Relaxed surfaces of Sc2BeSi (P21/m)

Miller indices refer to the conventional cell with roughly a = 5.3 Å, b = 3.7 Å, c = 7.7 Å, beta = 111.4°. A slab's termination, or an adsorbate's site, needn't be the most stable one. Unless it was free, the lattice is the bulk crystal's, which may come from another functional.

A (100) slab (6 Be, 12 Sc and 6 Si atoms, net moment 2.3 μB), relaxed in r2SCAN:
24
Lattice="3.6895 0 0 0 7.7258 0 0 0 27.5855" pbc="T T F"
Sc 0.922 2.829 7.55
Sc 0.922 6.82 7.551
Si 2.767 4.823 8.094
Be 2.767 0.962 8.299
Be 0.922 4.825 9.412
Si 0.922 0.963 9.573
Sc 2.767 6.685 10.237
Sc 2.767 2.968 10.253
Sc 0.922 1.023 12.418
Sc 0.922 4.771 12.396
Si 2.767 6.76 13.088
Be 2.767 2.903 13.199
Be 0.922 6.759 14.387
Si 0.922 2.902 14.498
Sc 2.767 0.914 15.168
Sc 2.767 4.891 15.19
Sc 0.922 2.978 17.348
Sc 0.922 6.694 17.332
Si 2.767 0.973 18.013
Be 2.767 4.838 18.174
Be 0.922 0.975 19.287
Si 0.922 4.839 19.492
Sc 2.767 2.842 20.035
Sc 2.767 6.833 20.036
